Relaxed crystal structures

TiW2Tc (F-43m), relaxed in r2SCAN:
{"group": "F-43m", "cell": {"a": 6.26}, "sites": [["Ti", "4a", 0, 0, 0], ["Tc", "4c", 0.25, 0.25, 0.25], ["W", "4b", 0.5, 0.5, 0.5], ["W", "4d", 0.75, 0.75, 0.75]]}

TiCo4Be3 (P4/mmm), relaxed in PBEsol:
{"group": "P4/mmm", "cell": {"a": 3.758, "c": 5.369}, "sites": [["Ti", "1a", 0, 0, 0], ["Be", "1b", 0, 0, 0.5], ["Be", "1c", 0.5, 0.5, 0], ["Be", "1d", 0.5, 0.5, 0.5], ["Co", "4i", 0, 0.5, 0.2695]]}

TiCo4Be3 (Im-3m), relaxed in r2SCAN:
{"group": "Im-3m", "cell": {"a": 5.363}, "sites": [["Ti", "2a", 0, 0, 0], ["Be", "6b", 0, 0.5, 0.5], ["Co", "8c", 0.25, 0.25, 0.25]]}

TiW2Tc (Pmma), relaxed in r2SCAN:
{"group": "Pmma", "cell": {"a": 4.418, "b": 3.135, "c": 8.911}, "sites": [["Ti", "2e", 0.25, 0, 0.118], ["Tc", "2f", 0.25, 0.5, 0.8723], ["W", "2e", 0.25, 0, 0.6299], ["W", "2f", 0.25, 0.5, 0.3768]]}

TiTc2Sb (Fm-3m), relaxed in PBEsol:
{"group": "Fm-3m", "cell": {"a": 6.266}, "sites": [["Ti", "4a", 0, 0, 0], ["Sb", "4b", 0.5, 0.5, 0.5], ["Tc", "8c", 0.25, 0.25, 0.25]]}

Ti2Mo9Tc (P-3m1), relaxed in r2SCAN:
{"group": "P-3m1", "cell": {"a": 4.434, "c": 10.925}, "sites": [["Tc", "1a", 0, 0, 0], ["Ti", "2d", "1/3", "2/3", 0.0793], ["Mo", "2d", "1/3", "2/3", 0.8282], ["Mo", "2c", 0, 0, 0.2463], ["Mo", "2d", "1/3", "2/3", 0.3352], ["Mo", "2d", "1/3", "2/3", 0.5837], ["Mo", "1b", 0, 0, 0.5]]}
